Relaxed point defects in AlTiN2 (R-3m)

Each is one defect in a periodic cell, named by the atoms that it adds and removes. Nearby atoms may have rearranged, and its site needn't be the most stable one. Unless it was free, the lattice is the bulk crystal's, which may come from another functional.

Mn in place of one Al atom (Al24MnN50Ti25, net moment 4.1 μB), relaxed in r2SCAN:
100
Lattice="-7.2647 -4.1943 4.8772 0 8.3885 4.8772 -7.2647 4.1943 -4.8772" pbc="T T T"
Ti -8.705 3.363 -2.465
Ti -5.824 3.363 -2.465
Ti -7.265 5.857 -2.465
N -11.621 1.679 -1.13
N -8.716 1.679 -1.139
N -5.813 1.679 -1.139
N -2.908 1.679 -1.13
N -10.169 4.195 -1.139
N -7.265 4.194 -1.145
N -4.36 4.195 -1.139
N -8.717 6.709 -1.139
N -5.812 6.709 -1.139
N -7.265 9.224 -1.13
Al -11.615 0 0
Al -8.718 0 0
Al -5.811 0 0
Al -2.915 0 0
Mn 0 0 0
Al -10.166 2.519 -0.003
Al -7.265 2.519 -0.008
Al -4.363 2.519 -0.003
Al -1.457 2.524 0
Al -8.715 5.032 -0.008
Al -5.814 5.032 -0.008
Al -2.906 5.033 0
Al -7.265 7.545 -0.003
Al -4.359 7.55 0
Al -5.807 10.059 0
N -10.158 0.841 1.133
N -7.265 0.848 1.126
N -4.371 0.841 1.133
N -11.615 3.365 1.133
N -8.713 3.358 1.123
N -5.816 3.358 1.123
N -2.914 3.365 1.133
N -10.163 5.867 1.126
N -7.265 5.867 1.123
N -4.367 5.867 1.126
N -8.722 8.376 1.133
N -5.807 8.376 1.133
N -12.994 0.887 1.188
N -1.536 0.887 1.188
N -7.265 10.809 1.188
Ti -10.168 -0.834 2.439
Ti -7.265 -0.816 2.427
Ti -4.362 -0.834 2.439
Ti -8.709 1.693 2.439
Ti -5.82 1.693 2.439
Ti -13.071 4.194 2.439
Ti -10.153 4.194 2.439
Ti -7.265 4.194 2.439
Ti -4.376 4.194 2.439
Ti -1.458 4.194 2.439
Ti -11.604 6.7 2.427
Ti -8.709 6.696 2.439
Ti -5.82 6.696 2.439
Ti -2.925 6.7 2.427
Ti -10.168 9.223 2.439
Ti -4.362 9.223 2.439
Ti -11.604 1.689 2.45
Ti -2.925 1.689 2.45
Ti -7.265 9.205 2.45
N -7.265 -2.421 3.689
N -8.722 0.012 3.744
N -5.807 0.012 3.744
N -11.615 5.023 3.744
N -2.914 5.023 3.744
N -12.994 7.502 3.689
N -10.158 7.548 3.744
N -4.371 7.548 3.744
N -1.536 7.502 3.689
N -10.163 2.521 3.751
N -7.265 2.522 3.754
N -4.367 2.521 3.751
N -8.713 5.031 3.754
N -5.816 5.031 3.754
N -7.265 7.54 3.751
Al -5.807 -1.67 4.877
Al -7.265 0.844 4.88
Al -4.359 0.839 4.877
Al -8.715 3.357 4.885
Al -5.814 3.357 4.885
Al -2.906 3.356 4.877
Al -10.166 5.869 4.88
Al -7.265 5.869 4.885
Al -4.363 5.869 4.88
Al -1.457 5.864 4.877
N -7.265 -0.836 6.007
N -8.717 1.679 6.016
N -5.812 1.679 6.016
N -10.169 4.194 6.016
N -7.265 4.194 6.022
N -4.36 4.194 6.016
N -11.621 6.709 6.007
N -8.716 6.71 6.016
N -5.813 6.71 6.016
N -2.908 6.709 6.007
Ti -7.265 2.531 7.342
Ti -8.705 5.026 7.342
Ti -5.824 5.026 7.342

Mn in place of one Ti atom (Al25MnN50Ti24, net moment 4.4 μB), relaxed in r2SCAN:
100
Lattice="-7.2647 -4.1943 4.8772 0 8.3885 4.8772 -7.2647 4.1943 -4.8772" pbc="T T T"
Ti -8.719 3.355 -2.434
Ti -5.81 3.355 -2.434
Ti -7.265 5.873 -2.434
N -11.625 1.677 -1.126
N -8.717 1.673 -1.138
N -5.812 1.673 -1.138
N -2.904 1.677 -1.126
N -10.174 4.197 -1.138
N -7.265 4.194 -1.134
N -4.355 4.197 -1.138
N -8.722 6.712 -1.138
N -5.808 6.712 -1.138
N -7.265 9.229 -1.126
Al -11.625 0 0
Al -8.718 0 0
Al -5.812 0 0
Al -2.904 0 0
Al 0 0 0
Al -10.172 2.516 -0.001
Al -7.265 2.526 0.017
Al -4.357 2.516 -0.001
Al -1.452 2.515 0
Al -8.71 5.029 0.017
Al -5.82 5.029 0.017
Al -2.906 5.033 0
Al -4.359 7.55 0
Al -7.265 7.552 -0.001
Al -5.813 10.068 0
N -13.079 0.837 1.133
N -10.173 0.833 1.138
N -7.265 0.837 1.133
N -4.356 0.833 1.138
N -1.45 0.837 1.133
N -8.755 3.334 1.11
N -5.774 3.334 1.11
N -11.63 3.356 1.138
N -2.899 3.356 1.138
N -10.172 5.873 1.133
N -7.265 5.915 1.11
N -4.357 5.873 1.133
N -8.721 8.394 1.138
N -5.808 8.394 1.138
N -7.265 10.908 1.133
Ti -10.179 -0.853 2.439
Ti -4.35 -0.853 2.439
Ti -7.265 -0.84 2.44
Ti -11.625 1.677 2.437
Ti -8.719 1.675 2.439
Ti -5.81 1.675 2.439
Ti -2.905 1.677 2.437
Ti -13.093 4.194 2.439
Ti -10.174 4.194 2.439
Mn -7.265 4.194 2.439
Ti -4.355 4.194 2.439
Ti -1.436 4.194 2.439
Ti -11.625 6.712 2.44
Ti -8.719 6.714 2.439
Ti -5.81 6.714 2.439
Ti -2.905 6.712 2.44
Ti -10.179 9.242 2.439
Ti -7.265 9.229 2.437
Ti -4.35 9.242 2.439
N -7.265 -2.519 3.744
N -8.721 -0.005 3.739
N -5.808 -0.005 3.739
N -10.172 2.516 3.744
N -4.357 2.516 3.744
N -11.63 5.033 3.739
N -2.899 5.033 3.739
N -13.079 7.551 3.744
N -10.173 7.555 3.739
N -7.265 7.551 3.744
N -4.356 7.555 3.739
N -1.45 7.551 3.744
N -7.265 2.473 3.767
N -8.755 5.055 3.767
N -5.774 5.055 3.767
Al -5.813 -1.679 4.877
Al -7.265 0.837 4.878
Al -4.359 0.839 4.877
Al -8.71 3.36 4.861
Al -5.82 3.36 4.861
Al -2.906 3.355 4.877
Al -10.172 5.873 4.878
Al -7.265 5.863 4.861
Al -4.357 5.873 4.878
Al -1.452 5.873 4.877
N -7.265 -0.841 6.003
N -8.722 1.676 6.016
N -5.808 1.676 6.016
N -10.174 4.191 6.016
N -7.265 4.194 6.011
N -4.355 4.191 6.016
N -11.625 6.712 6.003
N -8.717 6.715 6.016
N -5.812 6.715 6.016
N -2.904 6.712 6.003
Ti -7.265 2.515 7.311
Ti -8.719 5.034 7.311
Ti -5.81 5.034 7.311

Mn in place of one N atom (Al25MnN49Ti25), relaxed in r2SCAN:
100
Lattice="-7.2647 -4.1943 4.8772 0 8.3885 4.8772 -7.2647 4.1943 -4.8772" pbc="T T T"
Al -7.265 4.194 -4.818
Ti -8.671 3.383 -2.316
Ti -5.859 3.383 -2.316
Ti -7.265 5.818 -2.316
N -8.761 1.567 -1.165
N -5.768 1.567 -1.165
N -10.288 4.212 -1.165
N -4.241 4.212 -1.165
N -8.792 6.804 -1.165
N -5.737 6.804 -1.165
N -11.635 1.671 -1.12
N -2.894 1.671 -1.12
N -7.265 9.241 -1.12
Mn -7.265 4.194 -0.579
Al -7.265 2.124 -0.051
Al -9.057 5.229 -0.051
Al -5.472 5.229 -0.051
Al -11.643 -0.011 0.029
Al -2.886 -0.011 0.029
Al -13.096 2.505 0.029
Al -10.181 2.511 -0.02
Al -4.348 2.511 -0.02
Al -1.433 2.505 0.029
Al -7.265 7.562 -0.02
Al -8.717 10.089 0.029
Al -5.812 10.089 0.029
N -8.69 3.371 1.006
N -5.839 3.371 1.006
N -7.265 5.84 1.006
N -7.265 0.733 1.138
N -10.166 0.824 1.124
N -4.364 0.824 1.124
N -11.634 3.367 1.124
N -2.896 3.367 1.124
N -10.262 5.925 1.138
N -4.267 5.925 1.138
N -8.733 8.392 1.124
N -5.797 8.392 1.124
N -13.075 0.839 1.188
N -1.454 0.839 1.188
N -7.265 10.904 1.188
Ti -7.265 4.194 2.332
Ti -10.138 -0.862 2.436
Ti -4.392 -0.862 2.436
Ti -11.54 1.726 2.401
Ti -8.702 1.711 2.409
Ti -5.827 1.711 2.409
Ti -2.989 1.726 2.401
Ti -13.08 4.234 2.436
Ti -10.134 4.191 2.409
Ti -4.396 4.191 2.409
Ti -1.449 4.234 2.436
Ti -8.696 6.681 2.409
Ti -5.833 6.681 2.409
Ti -7.265 9.131 2.401
Ti -10.207 9.211 2.436
Ti -4.322 9.211 2.436
Ti -7.265 -0.855 2.454
Ti -11.638 6.719 2.454
Ti -2.892 6.719 2.454
N -8.69 0.002 3.738
N -5.84 0.002 3.738
N -10.142 2.533 3.739
N -7.265 2.527 3.717
N -4.388 2.533 3.739
N -8.709 5.028 3.717
N -5.821 5.028 3.717
N -11.608 5.056 3.738
N -2.921 5.056 3.738
N -10.183 7.525 3.738
N -7.265 7.516 3.739
N -4.346 7.525 3.738
N -7.265 -2.524 3.777
N -13.083 7.554 3.777
N -1.446 7.554 3.777
Al -10.079 0.844 4.863
Al -7.265 0.846 4.866
Al -4.45 0.844 4.863
Al -11.573 3.432 4.863
Al -8.697 3.367 4.856
Al -5.832 3.367 4.856
Al -2.956 3.432 4.863
Al -7.265 5.848 4.856
Al -10.164 5.868 4.866
Al -4.365 5.868 4.866
Al -8.759 8.306 4.863
Al -5.771 8.306 4.863
N -7.265 -0.83 6.038
N -8.698 1.693 6.003
N -5.832 1.693 6.003
N -10.148 4.204 6.003
N -7.265 4.194 5.992
N -4.382 4.204 6.003
N -11.615 6.706 6.038
N -8.714 6.686 6.003
N -5.815 6.686 6.003
N -2.914 6.706 6.038
Ti -7.265 2.541 7.326
Ti -8.696 5.021 7.326
Ti -5.833 5.021 7.326

Cr in place of one Al atom (Al24CrN50Ti25, net moment 0.5 μB), relaxed in r2SCAN:
100
Lattice="-7.2647 -4.1943 4.8772 0 8.3885 4.8772 -7.2647 4.1943 -4.8772" pbc="T T T"
Ti -8.71 3.36 -2.461
Ti -5.819 3.36 -2.461
Ti -7.265 5.864 -2.461
N -11.621 1.679 -1.131
N -8.716 1.68 -1.137
N -5.813 1.68 -1.137
N -2.908 1.679 -1.131
N -10.168 4.194 -1.137
N -7.265 4.194 -1.145
N -4.362 4.194 -1.137
N -8.716 6.709 -1.137
N -5.813 6.709 -1.137
N -7.265 9.225 -1.131
Al -11.611 0 0
Al -8.716 0 0
Al -5.813 0 0
Al -2.918 0 0
Cr 0 0 0
Al -10.166 2.519 -0.003
Al -7.265 2.519 -0.007
Al -4.363 2.519 -0.003
Al -1.459 2.527 0
Al -8.716 5.032 -0.007
Al -5.813 5.032 -0.007
Al -2.907 5.034 0
Al -7.265 7.544 -0.003
Al -4.358 7.548 0
Al -5.805 10.055 0
N -10.163 0.84 1.131
N -7.265 0.838 1.131
N -4.366 0.84 1.131
N -13.038 0.861 1.142
N -1.491 0.861 1.142
N -11.619 3.361 1.131
N -8.715 3.357 1.126
N -5.815 3.357 1.126
N -2.911 3.361 1.131
N -10.171 5.872 1.131
N -7.265 5.869 1.126
N -4.358 5.872 1.131
N -8.72 8.381 1.131
N -5.809 8.381 1.131
N -7.265 10.861 1.142
Ti -10.168 -0.835 2.439
Ti -7.265 -0.831 2.436
Ti -4.361 -0.835 2.439
Ti -11.616 1.682 2.441
Ti -8.713 1.686 2.439
Ti -5.817 1.686 2.439
Ti -2.913 1.682 2.441
Ti -13.072 4.194 2.439
Ti -10.161 4.194 2.439
Ti -7.265 4.194 2.439
Ti -4.368 4.194 2.439
Ti -1.457 4.194 2.439
Ti -11.616 6.707 2.436
Ti -8.713 6.703 2.439
Ti -5.817 6.703 2.439
Ti -2.913 6.707 2.436
Ti -10.168 9.224 2.439
Ti -7.265 9.219 2.441
Ti -4.361 9.224 2.439
N -7.265 -2.473 3.735
N -8.72 0.007 3.746
N -5.809 0.007 3.746
N -10.171 2.516 3.746
N -4.358 2.516 3.746
N -11.619 5.027 3.746
N -2.911 5.027 3.746
N -13.038 7.528 3.735
N -10.163 7.549 3.746
N -4.366 7.549 3.746
N -1.491 7.528 3.735
N -7.265 7.55 3.746
N -7.265 2.52 3.752
N -8.715 5.031 3.752
N -5.815 5.031 3.752
Al -5.805 -1.667 4.877
Al -7.265 0.844 4.88
Al -4.358 0.84 4.877
Al -8.716 3.356 4.884
Al -5.813 3.356 4.884
Al -2.907 3.354 4.877
Al -10.166 5.869 4.88
Al -7.265 5.87 4.884
Al -4.363 5.869 4.88
Al -1.459 5.861 4.877
N -7.265 -0.836 6.008
N -8.716 1.68 6.014
N -5.813 1.68 6.014
N -10.168 4.195 6.014
N -7.265 4.194 6.022
N -4.362 4.195 6.014
N -11.621 6.71 6.008
N -8.716 6.708 6.014
N -5.813 6.708 6.014
N -2.908 6.71 6.008
Ti -7.265 2.525 7.338
Ti -8.71 5.029 7.338
Ti -5.819 5.029 7.338

Cr in place of one Ti atom (Al25CrN50Ti24, net moment 1.8 μB), relaxed in r2SCAN:
100
Lattice="-7.2647 -4.1943 4.8772 0 8.3885 4.8772 -7.2647 4.1943 -4.8772" pbc="T T T"
Ti -8.722 3.353 -2.434
Ti -5.808 3.353 -2.434
Ti -7.265 5.877 -2.434
N -11.625 1.677 -1.125
N -8.719 1.681 -1.125
N -5.811 1.681 -1.125
N -2.904 1.677 -1.125
N -10.169 4.192 -1.125
N -7.265 4.194 -1.134
N -4.361 4.192 -1.125
N -8.714 6.71 -1.125
N -5.815 6.71 -1.125
N -7.265 9.23 -1.125
Al -11.625 0 0
Al -8.716 0 0
Al -5.813 0 0
Al -2.904 0 0
Al 0 0 0
Al -10.171 2.516 0.001
Al -7.265 2.524 0.012
Al -4.358 2.516 0.001
Al -1.452 2.515 0
Al -8.712 5.03 0.012
Al -5.818 5.03 0.012
Al -2.907 5.034 0
Al -4.358 7.548 0
Al -7.265 7.551 0.001
Al -5.813 10.068 0
N -13.078 0.838 1.134
N -10.169 0.842 1.135
N -7.265 0.838 1.133
N -4.36 0.842 1.135
N -1.451 0.838 1.134
N -11.62 3.355 1.135
N -2.909 3.355 1.135
N -10.171 5.872 1.133
N -4.358 5.872 1.133
N -8.716 8.386 1.135
N -5.813 8.386 1.135
N -7.265 10.907 1.134
N -8.699 3.366 1.154
N -5.83 3.366 1.154
N -7.265 5.851 1.154
Ti -10.179 -0.853 2.439
Ti -4.351 -0.853 2.439
Ti -7.265 -0.842 2.435
Ti -11.626 1.676 2.442
Ti -8.724 1.667 2.439
Ti -5.805 1.667 2.439
Ti -2.903 1.676 2.442
Ti -13.093 4.194 2.439
Ti -10.183 4.194 2.439
Cr -7.265 4.194 2.439
Ti -4.346 4.194 2.439
Ti -1.436 4.194 2.439
Ti -11.626 6.712 2.435
Ti -8.724 6.722 2.439
Ti -5.805 6.722 2.439
Ti -2.903 6.712 2.435
Ti -10.179 9.242 2.439
Ti -7.265 9.23 2.442
Ti -4.351 9.242 2.439
N -7.265 -2.519 3.744
N -8.716 0.003 3.742
N -5.813 0.003 3.742
N -10.171 2.516 3.744
N -7.265 2.538 3.723
N -4.358 2.516 3.744
N -11.62 5.033 3.742
N -8.699 5.023 3.723
N -5.83 5.023 3.723
N -2.909 5.033 3.742
N -10.169 7.547 3.742
N -4.36 7.547 3.742
N -13.078 7.551 3.744
N -7.265 7.55 3.744
N -1.451 7.551 3.744
Al -5.813 -1.679 4.877
Al -7.265 0.838 4.876
Al -4.358 0.84 4.877
Al -8.712 3.359 4.865
Al -5.818 3.359 4.865
Al -2.907 3.354 4.877
Al -10.171 5.872 4.876
Al -7.265 5.865 4.865
Al -4.358 5.872 4.876
Al -1.452 5.873 4.877
N -7.265 -0.841 6.002
N -8.714 1.678 6.002
N -5.815 1.678 6.002
N -10.169 4.197 6.002
N -7.265 4.194 6.011
N -4.361 4.197 6.002
N -11.625 6.712 6.002
N -8.719 6.708 6.002
N -5.811 6.708 6.002
N -2.904 6.712 6.002
Ti -7.265 2.512 7.311
Ti -8.722 5.035 7.311
Ti -5.808 5.035 7.311

Cr in place of one N atom (Al25CrN49Ti25), relaxed in r2SCAN:
100
Lattice="-7.2647 -4.1943 4.8772 0 8.3885 4.8772 -7.2647 4.1943 -4.8772" pbc="T T T"
Al -7.265 4.194 -4.822
Ti -8.663 3.387 -2.329
Ti -5.866 3.387 -2.329
Ti -7.265 5.809 -2.329
N -8.762 1.558 -1.163
N -5.768 1.558 -1.163
N -10.296 4.216 -1.163
N -4.233 4.216 -1.163
N -8.799 6.809 -1.163
N -5.73 6.809 -1.163
N -11.632 1.673 -1.124
N -2.897 1.673 -1.124
N -7.265 9.237 -1.124
Cr -7.265 4.194 -0.62
Al -11.644 -0.009 0.028
Al -2.885 -0.009 0.028
Al -7.265 2.11 -0.048
Al -13.095 2.503 0.028
Al -10.176 2.513 -0.02
Al -4.353 2.513 -0.02
Al -1.435 2.503 0.028
Al -9.07 5.236 -0.048
Al -5.46 5.236 -0.048
Al -7.265 7.556 -0.02
Al -8.715 10.089 0.028
Al -5.814 10.089 0.028
N -8.689 3.372 1.012
N -5.841 3.372 1.012
N -7.265 5.839 1.012
N -7.265 0.728 1.143
N -10.166 0.826 1.125
N -4.363 0.826 1.125
N -11.633 3.366 1.125
N -2.896 3.366 1.125
N -10.267 5.927 1.143
N -4.263 5.927 1.143
N -8.731 8.392 1.125
N -5.798 8.392 1.125
N -13.07 0.842 1.175
N -1.459 0.842 1.175
N -7.265 10.898 1.175
Ti -7.265 4.194 2.339
Ti -10.149 -0.862 2.437
Ti -4.38 -0.862 2.437
Ti -11.532 1.731 2.402
Ti -8.7 1.711 2.412
Ti -5.829 1.711 2.412
Ti -2.998 1.731 2.402
Ti -13.085 4.224 2.437
Ti -10.133 4.193 2.412
Ti -4.396 4.193 2.412
Ti -1.444 4.224 2.437
Ti -8.698 6.679 2.412
Ti -5.832 6.679 2.412
Ti -7.265 9.121 2.402
Ti -10.201 9.22 2.437
Ti -4.328 9.22 2.437
Ti -7.265 -0.851 2.457
Ti -11.634 6.717 2.457
Ti -2.895 6.717 2.457
N -8.688 0.001 3.738
N -5.842 0.001 3.738
N -10.141 2.534 3.741
N -7.265 2.527 3.723
N -4.388 2.534 3.741
N -8.709 5.028 3.723
N -5.821 5.028 3.723
N -11.608 5.059 3.738
N -2.922 5.059 3.738
N -10.185 7.523 3.738
N -7.265 7.516 3.741
N -4.345 7.523 3.738
N -7.265 -2.524 3.772
N -13.082 7.553 3.772
N -1.447 7.553 3.772
Al -10.075 0.843 4.865
Al -7.265 0.847 4.869
Al -4.454 0.843 4.865
Al -11.572 3.436 4.865
Al -8.698 3.367 4.858
Al -5.832 3.367 4.858
Al -2.957 3.436 4.865
Al -7.265 5.849 4.858
Al -10.164 5.868 4.869
Al -4.365 5.868 4.869
Al -8.762 8.304 4.865
Al -5.768 8.304 4.865
N -7.265 -0.823 6.033
N -8.699 1.693 6.007
N -5.83 1.693 6.007
N -10.148 4.203 6.007
N -7.265 4.194 5.993
N -4.381 4.203 6.007
N -11.61 6.703 6.033
N -8.714 6.687 6.007
N -5.815 6.687 6.007
N -2.919 6.703 6.033
Ti -7.265 2.543 7.325
Ti -8.695 5.02 7.325
Ti -5.835 5.02 7.325
